Relaxed structures from a DFT study of Bi on Mo's site at the 1/2⟨111⟩ screw dislocation in Mo (Im-3m)

They can include metastable forms and reference structures, such as a clean host or a free molecule. Learned potentials proposed many of the starting structures, and made any amorphous part.

The defect in the dipole's cell (BiMo692), relaxed in PBEsol with the first 510 atoms held:
693
Lattice="26.8772 -24.396 1.3538 26.8772 24.396 -1.3538 0 0 8.1315" pbc="T T T"
Mo 27.551 21.079 -1.038
Mo 37.763 12.198 -0.619
Mo 18.612 9.994 -0.378
Mo 33.944 9.976 -0.445
Mo 33.944 14.419 -0.445
Mo 18.619 5.584 -0.28
Mo 22.465 7.778 -0.258
Mo 30.125 7.75 -0.296
Mo 26.304 9.98 -0.275
Mo 22.466 12.197 -0.3
Mo 30.128 12.197 -0.337
Mo 26.304 14.414 -0.275
Mo 22.464 16.616 -0.258
Mo 30.125 16.645 -0.294
Mo 30.104 3.303 -0.164
Mo 26.291 5.543 -0.197
Mo 26.291 18.851 -0.195
Mo 30.104 21.093 -0.162
Mo 18.591 1.157 -0.052
Mo 9.552 3.385 -0.087
Mo 22.445 3.35 -0.132
Mo 26.25 1.105 -0.048
Mo 26.25 23.29 -0.046
Mo 9.573 7.785 0.066
Mo 18.54 -3.298 0.217
Mo 14.756 -1.093 0.219
Mo 40.31 7.77 0.152
Mo 13.46 5.582 0.335
Mo 13.452 9.99 0.295
Mo 36.489 9.981 0.348
Mo 36.489 14.414 0.348
Mo 4.481 -1.073 0.375
Mo 50.574 -1.123 0.409
Mo 14.707 -5.544 0.492
Mo 8.275 1.167 0.533
Mo 17.328 7.789 0.514
Mo 32.672 7.75 0.537
Mo 32.672 12.197 0.495
Mo 32.671 16.646 0.538
Mo 4.43 3.369 0.609
Mo 21.183 9.991 0.593
Mo 28.854 9.975 0.601
Mo 25.027 12.197 0.622
Mo 21.183 14.403 0.593
Mo 28.854 14.42 0.602
Mo 10.887 -7.77 0.749
Mo 13.476 1.164 0.683
Mo 17.332 3.379 0.684
Mo 28.844 5.531 0.683
Mo 46.68 5.524 0.719
Mo 21.181 5.573 0.682
Mo 25.023 7.767 0.661
Mo 25.022 16.627 0.661
Mo 28.843 18.864 0.685
Mo 10.882 -3.336 0.824
Mo 28.804 1.088 0.845
Mo 24.998 3.333 0.777
Mo 8.274 5.585 0.841
Mo 24.997 21.062 0.779
Mo 24.946 -1.106 0.948
Mo 21.143 1.14 0.86
Mo 42.856 7.758 0.922
Mo 7.066 -5.528 0.996
Mo 17.288 -1.068 1.019
Mo 24.905 -18.852 1.096
Mo 24.905 -5.544 1.097
Mo 21.092 -3.304 1.065
Mo 12.16 3.405 1.129
Mo 12.16 7.783 1.13
Mo 39.037 9.986 1.128
Mo 32.578 -18.811 1.182
Mo 21.071 -16.646 1.194
Mo 28.732 -16.617 1.158
Mo 24.893 -14.415 1.175
Mo 21.069 -12.198 1.237
Mo 28.731 -12.198 1.2
Mo 24.893 -9.98 1.175
Mo 21.071 -7.75 1.196
Mo 28.732 -7.779 1.159
Mo 7.031 -1.067 1.238
Mo 17.253 -14.42 1.345
Mo 32.585 -14.402 1.279
Mo 17.252 -9.977 1.346
Mo 17.254 -5.528 1.26
Mo 35.217 7.758 1.334
Mo 16.033 9.992 1.327
Mo 35.216 12.198 1.302
Mo 35.217 16.638 1.335
Mo 13.438 -3.337 1.432
Mo 3.176 1.141 1.397
Mo 49.269 1.088 1.41
Mo 16.046 5.584 1.418
Mo 31.4 9.973 1.448
Mo 31.4 14.422 1.449
Mo 13.434 -12.198 1.52
Mo 13.433 -7.771 1.506
Mo 31.394 5.524 1.536
Mo 19.9 7.787 1.502
Mo 23.747 9.985 1.53
Mo 19.897 12.197 1.456
Mo 27.58 12.197 1.513
Mo 23.747 14.409 1.53
Mo 31.394 18.871 1.538
Mo 10.846 1.166 1.581
Mo 6.988 3.379 1.576
Mo 19.891 3.368 1.649
Mo 23.737 5.558 1.61
Mo 27.576 7.757 1.552
Mo 27.576 16.637 1.553
Mo 23.736 18.836 1.611
Mo 16.045 1.166 1.726
Mo 27.551 3.316 1.671
Mo 27.551 21.079 1.672
Mo 27.5 -23.273 1.845
Mo 9.613 -5.544 1.763
Mo 27.5 -1.123 1.845
Mo 23.697 1.122 1.766
Mo 23.645 -21.079 1.938
Mo 23.645 -3.317 1.94
Mo 19.838 -1.074 1.882
Mo 10.861 5.582 1.923
Mo 41.585 9.981 1.909
Mo 27.46 -18.837 2
Mo 27.46 -5.559 2.001
Mo 5.78 -3.297 2.04
Mo 9.564 -1.092 2.039
Mo 23.621 -16.638 2.058
Mo 31.297 -16.608 2.109
Mo 27.449 -14.409 2.081
Mo 23.616 -12.198 2.098
Mo 27.449 -9.986 2.081
Mo 23.62 -7.758 2.059
Mo 19.802 -5.525 2.075
Mo 15.989 -3.308 2.129
Mo 37.763 7.77 2.105
Mo 37.763 12.198 2.091
Mo 19.796 -14.423 2.162
Mo 31.3 -12.198 2.155
Mo 19.796 -9.974 2.163
Mo 1.927 -1.089 2.201
Mo 14.747 7.785 2.193
Mo 35.164 -14.403 2.285
Mo 15.981 -12.198 2.309
Mo 15.98 -7.759 2.277
Mo 51.823 1.105 2.303
Mo 5.729 1.157 2.31
Mo 14.768 3.384 2.347
Mo 18.612 9.994 2.332
Mo 33.944 9.976 2.265
Mo 33.944 14.419 2.266
Mo 47.969 3.303 2.419
Mo 18.619 5.584 2.431
Mo 30.125 7.75 2.415
Mo 26.304 9.98 2.436
Mo 22.466 12.197 2.411
Mo 30.128 12.197 2.373
Mo 26.304 14.414 2.436
Mo 30.125 16.645 2.417
Mo 12.16 -9.986 2.483
Mo 12.16 -5.555 2.483
Mo 12.159 -1.109 2.486
Mo 30.104 3.303 2.546
Mo 26.291 5.543 2.514
Mo 22.465 7.778 2.452
Mo 22.464 16.616 2.452
Mo 26.291 18.851 2.515
Mo 30.104 21.093 2.549
Mo 9.552 3.385 2.624
Mo 22.445 3.35 2.579
Mo 26.25 1.105 2.663
Mo 18.591 1.157 2.659
Mo 26.25 23.29 2.665
Mo 26.199 -21.062 2.832
Mo 8.331 -3.307 2.838
Mo 26.198 -3.333 2.834
Mo 22.392 -1.089 2.766
Mo 9.573 7.785 2.777
Mo 22.353 -18.865 2.926
Mo 30.016 -18.822 2.929
Mo 26.174 -16.628 2.949
Mo 26.174 -7.768 2.95
Mo 22.352 -5.531 2.928
Mo 18.54 -3.298 2.928
Mo 14.756 -1.093 2.93
Mo 40.31 7.77 2.862
Mo 22.342 -14.42 3.009
Mo 30.013 -14.404 3.018
Mo 26.17 -12.198 2.989
Mo 22.342 -9.975 3.01
Mo 30.013 -9.992 3.018
Mo 13.46 5.582 3.046
Mo 13.452 9.99 3.005
Mo 18.525 -16.647 3.072
Mo 33.869 -16.606 3.099
Mo 18.525 -12.198 3.116
Mo 18.525 -7.75 3.074
Mo 4.481 -1.073 3.086
Mo 50.574 -1.123 3.12
Mo 36.489 9.981 3.058
Mo 36.489 14.414 3.059
Mo 14.707 -5.544 3.203
Mo 8.275 1.167 3.243
Mo 17.328 7.789 3.224
Mo 32.672 7.75 3.247
Mo 32.672 12.197 3.205
Mo 32.671 16.646 3.249
Mo 37.745 -14.406 3.317
Mo 14.708 -9.982 3.263
Mo 4.43 3.369 3.32
Mo 21.183 9.991 3.303
Mo 28.854 9.975 3.312
Mo 25.027 12.197 3.332
Mo 21.183 14.403 3.303
Mo 28.854 14.42 3.313
Mo 13.476 1.164 3.394
Mo 17.332 3.379 3.394
Mo 28.844 5.531 3.393
Mo 46.68 5.524 3.429
Mo 21.181 5.573 3.393
Mo 25.023 7.767 3.371
Mo 25.022 16.627 3.372
Mo 28.844 18.864 3.396
Mo 10.887 -7.77 3.459
Mo 10.882 -3.336 3.535
Mo 24.998 3.333 3.488
Mo 24.997 21.062 3.489
Mo 21.143 1.14 3.571
Mo 28.804 1.088 3.556
Mo 8.274 5.585 3.552
Mo 42.856 7.758 3.633
Mo 28.753 -21.045 3.743
Mo 7.066 -5.528 3.707
Mo 17.288 -1.068 3.73
Mo 24.946 -1.106 3.658
Mo 24.905 -18.852 3.806
Mo 24.905 -5.544 3.808
Mo 21.092 -3.304 3.775
Mo 12.16 3.405 3.839
Mo 12.16 7.783 3.84
Mo 39.037 9.986 3.839
Mo 32.578 -18.811 3.893
Mo 21.071 -16.646 3.905
Mo 28.732 -16.617 3.869
Mo 24.893 -14.415 3.885
Mo 21.069 -12.198 3.948
Mo 28.731 -12.198 3.911
Mo 24.893 -9.98 3.886
Mo 21.071 -7.75 3.906
Mo 28.732 -7.779 3.869
Mo 7.031 -1.067 3.949
Mo 32.585 -14.402 3.989
Mo 17.254 -5.528 3.97
Mo 35.217 7.758 4.045
Mo 16.033 9.992 4.037
Mo 35.216 12.198 4.013
Mo 35.217 16.638 4.045
Mo 17.253 -14.42 4.055
Mo 17.253 -9.977 4.056
Mo 13.438 -3.337 4.143
Mo 3.176 1.141 4.108
Mo 49.269 1.088 4.12
Mo 16.046 5.584 4.129
Mo 13.434 -12.198 4.23
Mo 13.433 -7.771 4.217
Mo 31.394 5.524 4.246
Mo 19.9 7.787 4.213
Mo 23.747 9.985 4.24
Mo 31.4 9.973 4.158
Mo 19.897 12.197 4.166
Mo 27.58 12.197 4.223
Mo 23.747 14.409 4.24
Mo 31.4 14.422 4.159
Mo 31.394 18.871 4.248
Mo 10.846 1.166 4.292
Mo 6.988 3.379 4.286
Mo 23.737 5.558 4.321
Mo 27.576 7.757 4.262
Mo 27.576 16.637 4.264
Mo 23.736 18.836 4.321
Mo 16.045 1.166 4.437
Mo 27.551 3.316 4.381
Mo 19.891 3.368 4.359
Mo 27.551 21.079 4.383
Mo 9.613 -5.544 4.473
Mo 23.697 1.122 4.476
Mo 27.5 -23.273 4.556
Mo 23.645 -21.079 4.649
Mo 19.838 -1.074 4.593
Mo 27.5 -1.123 4.556
Mo 10.861 5.582 4.634
Mo 41.585 9.981 4.619
Mo 27.46 -18.837 4.71
Mo 27.46 -5.559 4.711
Mo 23.645 -3.317 4.651
Mo 9.564 -1.092 4.749
Mo 23.621 -16.638 4.768
Mo 31.297 -16.608 4.82
Mo 27.449 -14.409 4.792
Mo 23.616 -12.198 4.809
Mo 27.449 -9.986 4.792
Mo 23.62 -7.758 4.77
Mo 19.802 -5.525 4.785
Mo 5.78 -3.298 4.751
Mo 15.989 -3.308 4.839
Mo 37.763 7.77 4.815
Mo 37.763 12.198 4.802
Mo 19.796 -14.423 4.873
Mo 31.3 -12.198 4.865
Mo 19.796 -9.974 4.874
Mo 1.927 -1.089 4.911
Mo 14.747 7.785 4.903
Mo 35.164 -14.403 4.996
Mo 15.981 -12.198 5.019
Mo 15.98 -7.759 4.987
Mo 51.823 1.105 5.013
Mo 5.729 1.157 5.021
Mo 18.612 9.994 5.043
Mo 33.944 9.976 4.976
Mo 33.944 14.419 4.976
Mo 47.969 3.303 5.129
Mo 14.768 3.384 5.058
Mo 18.619 5.584 5.141
Mo 30.125 7.75 5.125
Mo 26.304 9.98 5.146
Mo 22.466 12.197 5.121
Mo 30.128 12.197 5.084
Mo 26.304 14.414 5.146
Mo 30.125 16.645 5.127
Mo 12.16 -9.986 5.193
Mo 12.16 -5.555 5.193
Mo 12.159 -1.109 5.196
Mo 26.291 5.543 5.224
Mo 22.465 7.778 5.163
Mo 22.464 16.616 5.163
Mo 26.291 18.851 5.226
Mo 30.104 3.303 5.257
Mo 9.552 3.385 5.334
Mo 22.445 3.35 5.289
Mo 30.104 21.093 5.259
Mo 26.25 1.105 5.373
Mo 18.591 1.157 5.369
Mo 26.25 23.29 5.375
Mo 26.199 -21.062 5.543
Mo 8.331 -3.307 5.549
Mo 26.198 -3.333 5.544
Mo 22.392 -1.089 5.476
Mo 9.573 7.785 5.487
Mo 22.353 -18.865 5.636
Mo 30.016 -18.822 5.64
Mo 22.352 -5.531 5.639
Mo 18.54 -3.298 5.638
Mo 14.756 -1.093 5.64
Mo 40.31 7.77 5.573
Mo 26.174 -16.628 5.66
Mo 22.342 -14.42 5.719
Mo 30.013 -14.404 5.729
Mo 26.17 -12.198 5.7
Mo 22.342 -9.975 5.72
Mo 30.013 -9.992 5.729
Mo 26.174 -7.768 5.661
Mo 13.452 9.99 5.716
Mo 18.525 -16.647 5.783
Mo 33.869 -16.606 5.809
Mo 18.525 -12.198 5.827
Mo 18.525 -7.75 5.785
Mo 4.481 -1.073 5.796
Mo 50.574 -1.123 5.83
Mo 13.46 5.582 5.756
Mo 36.489 9.981 5.769
Mo 36.489 14.414 5.769
Mo 14.707 -5.544 5.913
Mo 17.328 7.789 5.935
Mo 32.672 12.197 5.916
Mo 37.745 -14.406 6.027
Mo 14.708 -9.982 5.973
Mo 8.275 1.167 5.954
Mo 4.43 3.369 6.03
Mo 32.672 7.75 5.958
Mo 21.183 9.991 6.014
Mo 28.854 9.975 6.022
Mo 25.027 12.197 6.043
Mo 21.183 14.403 6.014
Mo 28.854 14.42 6.024
Mo 32.671 16.646 5.96
Mo 13.476 1.164 6.105
Mo 17.332 3.379 6.105
Mo 28.844 5.531 6.104
Mo 46.68 5.524 6.14
Mo 21.181 5.573 6.103
Mo 25.023 7.767 6.082
Mo 25.022 16.627 6.083
Mo 28.844 18.864 6.107
Mo 10.887 -7.77 6.17
Mo 10.882 -3.336 6.245
Mo 24.998 3.333 6.198
Mo 24.997 21.062 6.2
Mo 21.143 1.14 6.281
Mo 28.804 1.088 6.266
Mo 8.274 5.585 6.262
Mo 42.856 7.758 6.343
Mo 7.066 -5.528 6.417
Mo 17.288 -1.068 6.44
Mo 24.946 -1.106 6.369
Mo 28.753 -21.045 6.454
Mo 24.905 -18.852 6.517
Mo 24.905 -5.544 6.518
Mo 21.092 -3.304 6.486
Mo 39.037 9.986 6.549
Mo 32.578 -18.811 6.603
Mo 21.071 -16.646 6.615
Mo 28.732 -16.617 6.579
Mo 24.893 -14.415 6.596
Mo 28.731 -12.198 6.621
Mo 24.893 -9.98 6.596
Mo 21.071 -7.75 6.617
Mo 28.732 -7.779 6.58
Mo 12.16 3.405 6.55
Mo 12.16 7.783 6.551
Mo 32.585 -14.402 6.7
Mo 21.069 -12.198 6.658
Mo 17.254 -5.528 6.681
Mo 7.031 -1.067 6.659
Mo 16.033 9.992 6.748
Mo 35.216 12.198 6.724
Mo 17.253 -14.42 6.766
Mo 17.253 -9.977 6.767
Mo 3.176 1.141 6.819
Mo 49.269 1.088 6.83
Mo 16.046 5.584 6.839
Mo 35.217 7.758 6.756
Mo 35.217 16.638 6.756
Mo 13.434 -12.198 6.941
Mo 13.433 -7.771 6.927
Mo 13.438 -3.337 6.854
Mo 19.9 7.787 6.924
Mo 31.4 9.973 6.869
Mo 19.897 12.197 6.877
Mo 27.58 12.197 6.934
Mo 31.4 14.422 6.87
Mo 10.846 1.166 7.003
Mo 6.988 3.379 6.997
Mo 31.394 5.524 6.957
Mo 23.737 5.558 7.032
Mo 27.576 7.757 6.973
Mo 23.747 9.985 6.951
Mo 23.747 14.409 6.951
Mo 27.576 16.637 6.974
Mo 23.736 18.836 7.032
Mo 31.394 18.871 6.959
Mo 16.045 1.166 7.148
Mo 27.551 3.316 7.092
Mo 19.891 3.368 7.07
Mo 9.613 -5.544 7.184
Mo 23.697 1.122 7.187
Mo 27.5 -23.273 7.266
Mo 19.838 -1.074 7.304
Mo 27.5 -1.123 7.266
Mo 10.861 5.582 7.345
Mo 41.585 9.981 7.329
Mo 23.645 -21.079 7.359
Mo 27.46 -18.837 7.421
Mo 27.46 -5.559 7.421
Mo 23.645 -3.317 7.361
Mo 23.621 -16.638 7.479
Mo 31.297 -16.608 7.53
Mo 27.449 -14.409 7.502
Mo 23.616 -12.198 7.519
Mo 27.449 -9.986 7.502
Mo 23.62 -7.758 7.48
Mo 19.802 -5.525 7.496
Mo 5.78 -3.297 7.462
Mo 15.989 -3.308 7.55
Mo 9.564 -1.092 7.46
Mo 37.763 7.77 7.526
Mo 19.796 -14.423 7.583
Mo 31.3 -12.198 7.575
Mo 19.796 -9.974 7.584
Mo 1.927 -1.089 7.622
Mo 14.747 7.785 7.614
Mo 35.164 -14.403 7.705
Mo 15.981 -12.198 7.729
Mo 15.98 -7.759 7.698
Mo 51.823 1.105 7.724
Mo 5.729 1.157 7.732
Mo 47.969 3.303 7.84
Mo 14.768 3.384 7.769
Mo 12.16 -9.986 7.904
Mo 12.16 -5.555 7.904
Mo 12.159 -1.109 7.907
Mo 22.392 -1.089 8.187
Mo 26.199 -21.062 8.253
Mo 22.353 -18.865 8.346
Mo 22.352 -5.531 8.349
Mo 8.33 -3.307 8.26
Mo 26.198 -3.333 8.254
Mo 30.016 -18.822 8.35
Mo 26.174 -16.628 8.37
Mo 22.342 -14.42 8.429
Mo 30.013 -14.404 8.439
Mo 26.17 -12.198 8.41
Mo 22.342 -9.975 8.43
Mo 30.013 -9.992 8.439
Mo 26.174 -7.768 8.371
Mo 18.525 -16.647 8.493
Mo 33.869 -16.606 8.519
Mo 18.525 -12.198 8.537
Mo 18.525 -7.75 8.495
Mo 37.745 -14.406 8.737
Mo 14.708 -9.982 8.684
Mo 28.753 -21.045 9.164
Mo 14.744 12.192 -0.547
Mo 18.615 14.399 -0.375
Mo 44.134 5.532 -0.093
Mo 37.638 -1.036 0.07
Mo 40.315 3.348 0.081
Mo 33.861 -3.381 0.198
Mo 46.765 -3.369 0.305
Mo 42.936 -1.148 0.406
Mo 36.489 5.548 0.405
Mo 46.719 1.074 0.533
Mo 17.323 12.195 0.469
Mo 37.741 -10.004 0.604
Mo 37.718 -5.681 0.586
Mo 36.429 1.122 0.668
Mo 32.651 3.302 0.678
Mo 21.182 18.821 0.687
Mo 41.638 -7.807 0.845
Mo 42.872 3.316 0.778
Mo 32.604 -1.157 0.935
Mo 28.753 -3.349 1.028
Mo 45.499 -5.586 1.083
Mo 41.703 -3.37 1.074
Mo 39.045 1.136 1.13
Mo 39.036 5.56 1.129
Mo 32.574 -5.586 1.168
Mo 36.45 -3.376 1.207
Mo 49.323 -3.35 1.225
Mo 32.58 -9.997 1.274
Mo 45.471 -1.157 1.319
Mo 16.039 14.395 1.331
Mo 36.453 -12.204 1.447
Mo 36.439 -7.81 1.412
Mo 35.198 3.32 1.48
Mo 19.902 16.608 1.507
Mo 41.642 1.116 1.588
Mo 45.421 3.301 1.576
Mo 40.332 -10.002 1.651
Mo 40.364 -5.614 1.717
Mo 31.357 1.074 1.722
Mo 44.21 -7.796 1.875
Mo 35.143 -1.16 1.856
Mo 41.585 5.549 1.852
Mo 31.306 -3.369 1.95
Mo 31.294 -7.788 2.104
Mo 44.21 -3.382 2.061
Mo 35.142 -5.59 2.173
Mo 40.393 -1.101 2.196
Mo 48.021 -1.142 2.22
Mo 37.757 3.344 2.176
Mo 14.743 12.191 2.161
Mo 35.154 -10.004 2.282
Mo 33.942 5.529 2.348
Mo 18.618 14.397 2.334
Mo 44.171 1.073 2.388
Mo 39.036 -12.203 2.483
Mo 39.044 -7.806 2.488
Mo 39.083 -3.421 2.581
Mo 33.907 1.073 2.576
Mo 44.133 5.531 2.618
Mo 30.053 -1.139 2.743
Mo 42.942 -5.598 2.799
Mo 37.722 -1.136 2.816
Mo 40.32 3.345 2.792
Mo 30.014 -5.575 2.922
Mo 33.874 -3.379 2.892
Mo 46.77 -3.37 3.017
Mo 33.874 -12.2 3.14
Mo 33.864 -7.795 3.084
Mo 42.93 -1.155 3.121
Mo 36.49 5.549 3.115
Mo 46.717 1.074 3.244
Mo 17.323 12.196 3.181
Mo 37.74 -9.999 3.312
Mo 37.727 -5.608 3.262
Mo 36.442 1.093 3.378
Mo 32.652 3.301 3.39
Mo 21.182 18.82 3.399
Mo 41.628 -7.79 3.55
Mo 42.87 3.314 3.49
Mo 32.602 -1.159 3.646
Mo 28.752 -3.35 3.739
Mo 45.497 -5.584 3.793
Mo 41.669 -3.384 3.758
Mo 39.038 1.134 3.837
Mo 39.036 5.559 3.839
Mo 32.576 -5.583 3.88
Mo 36.406 -3.383 3.914
Mo 49.321 -3.351 3.936
Mo 32.578 -9.998 3.987
Mo 45.471 -1.159 4.028
Mo 16.042 14.392 4.039
Mo 36.446 -7.79 4.124
Mo 36.454 -12.204 4.16
Mo 35.204 3.314 4.187
Mo 19.902 16.606 4.217
Mo 41.631 1.091 4.296
Mo 45.422 3.3 4.286
Mo 40.334 -9.998 4.362
Mo 40.346 -5.609 4.411
Mo 31.357 1.074 4.431
Mo 44.21 -7.796 4.589
Mo 35.145 -1.154 4.552
Mo 41.583 5.549 4.561
Mo 31.303 -3.369 4.658
Mo 31.294 -7.787 4.813
Mo 44.2 -3.38 4.782
Mo 35.131 -5.597 4.874
Mo 40.35 -1.14 4.852
Mo 48.021 -1.14 4.932
Mo 37.755 3.346 4.883
Mo 14.744 12.192 4.873
Mo 35.157 -10.001 4.989
Mo 18.616 14.398 5.047
Mo 38.992 -3.423 5.097
Mo 44.167 1.073 5.098
Mo 33.941 5.531 5.058
Mo 39.038 -12.203 5.192
Mo 39.03 -7.806 5.185
Mo 33.903 1.074 5.286
Mo 44.131 5.529 5.328
Mo 42.931 -5.591 5.5
Mo 30.053 -1.141 5.455
Mo 37.68 -1.099 5.474
Mo 40.317 3.344 5.5
Mo 30.014 -5.574 5.634
Mo 33.864 -3.381 5.612
Mo 46.767 -3.37 5.724
Mo 33.863 -7.795 5.798
Mo 42.93 -1.16 5.818
Mo 36.488 5.549 5.825
Mo 33.873 -12.2 5.852
Mo 17.325 12.192 5.891
Mo 37.741 -10.002 6.023
Mo 37.709 -5.615 5.956
Mo 46.717 1.073 5.953
Mo 36.433 1.117 6.086
Mo 32.653 3.301 6.099
Mo 21.182 18.822 6.109
Mo 42.875 3.32 6.195
Mo 41.635 -7.81 6.261
Mo 28.75 -3.35 6.45
Mo 32.603 -1.157 6.355
Mo 45.499 -5.587 6.505
Mo 41.624 -3.376 6.465
Mo 39.029 1.135 6.543
Mo 39.036 5.561 6.549
Mo 32.575 -5.586 6.591
Mo 36.371 -3.372 6.599
Mo 49.32 -3.35 6.647
Mo 32.581 -9.996 6.695
Mo 45.47 -1.157 6.738
Mo 36.436 -7.806 6.829
Mo 16.038 14.398 6.751
Mo 36.453 -12.203 6.868
Mo 35.202 3.316 6.898
Mo 19.903 16.606 6.928
Mo 41.646 1.121 7.006
Mo 45.423 3.302 6.997
Mo 40.332 -10.004 7.07
Mo 40.354 -5.681 7.087
Mo 31.355 1.075 7.142
Mo 44.21 -7.795 7.295
Mo 35.138 -1.147 7.267
Mo 41.585 5.548 7.272
Mo 31.308 -3.369 7.369
Mo 31.293 -7.789 7.525
Mo 44.213 -3.381 7.475
Mo 35.137 -5.594 7.592
Mo 48.022 -1.141 7.642
Mo 40.436 -1.036 7.601
Mo 37.759 3.349 7.595
Mo 35.159 -9.998 7.7
Mo 44.174 1.075 7.807
Mo 33.94 5.532 7.769
Mo 39.037 -12.205 7.903
Mo 39.037 -7.83 7.902
Bi 39.037 -3.386 7.905
Mo 33.9 1.075 7.999
Mo 42.936 -5.594 8.212
Mo 30.053 -1.14 8.165
Mo 30.014 -5.574 8.344
Mo 33.863 -7.794 8.51
Mo 33.872 -12.203 8.561
